Relaxed surfaces of TiTaP3O12 (R-3)

Miller indices refer to the conventional cell with roughly a = 8.6 Å, c = 21.9 Å. A slab's termination, or an adsorbate's site, needn't be the most stable one. Unless it was free, the lattice is the bulk crystal's, which may come from another functional.

A (01-12) slab (48 O, 12 P, 4 Ta and 4 Ti atoms), relaxed in r2SCAN:
68
Lattice="8.6009 0 0 0 8.8872 0 0 0 27.1025" pbc="T T F"
O 3.579 1.708 7.357
O 0.593 6.033 7.379
P 3.01 1.209 8.596
P 1.244 5.537 8.577
O 2.804 5.841 8.681
O 1.467 1.369 8.799
O 3.205 8.514 8.797
O 1.166 4.006 8.857
O 7.169 3.697 9.327
O 7.495 1.051 9.398
Ti 0.161 2.532 9.401
O 5.348 5.427 9.408
Ta 4.145 6.987 9.391
O 5.795 8.086 9.378
O 3.635 1.789 9.909
O 0.732 6.205 9.923
P 6.236 4.468 10.233
P 6.675 0.117 10.26
O 5.34 3.572 11.076
O 7.631 8.078 11.059
O 0.495 2.623 11.203
O 7.051 5.353 11.205
O 3.736 7.083 11.192
O 5.809 0.847 11.269
Ti 4.307 2.055 11.599
Ta 8.583 6.498 11.652
O 2.779 3.166 12.128
O 3.282 0.449 12.247
O 1.538 7.562 12.232
P 1.295 3.365 12.313
O 0.946 4.854 12.277
P 3.033 7.868 12.413
O 5.012 2.219 13.453
O 7.799 6.677 13.465
O 0.802 2.774 13.637
O 3.589 7.231 13.65
P 5.568 1.583 14.69
O 7.655 4.596 14.826
P 7.306 6.086 14.789
O 5.319 0.115 14.856
O 7.062 1.888 14.871
O 5.822 6.284 14.974
Ta 0.018 2.952 15.45
Ti 4.294 7.395 15.504
O 2.792 8.604 15.834
O 4.865 2.368 15.91
O 1.55 4.097 15.897
O 8.106 6.827 15.899
O 0.97 1.372 16.043
O 3.26 5.878 16.026
P 1.925 0.447 16.843
P 2.365 4.982 16.869
O 7.869 3.245 17.179
O 4.966 7.661 17.193
O 2.805 1.365 17.724
Ta 4.455 2.464 17.712
O 3.253 4.023 17.694
Ti 8.44 6.918 17.701
O 1.106 8.399 17.704
O 1.432 5.754 17.775
O 7.435 5.445 18.245
O 5.395 0.936 18.305
O 7.134 8.082 18.303
O 5.797 3.609 18.421
P 7.357 3.913 18.526
P 5.591 8.241 18.506
O 8.008 3.418 19.723
O 5.022 7.743 19.745
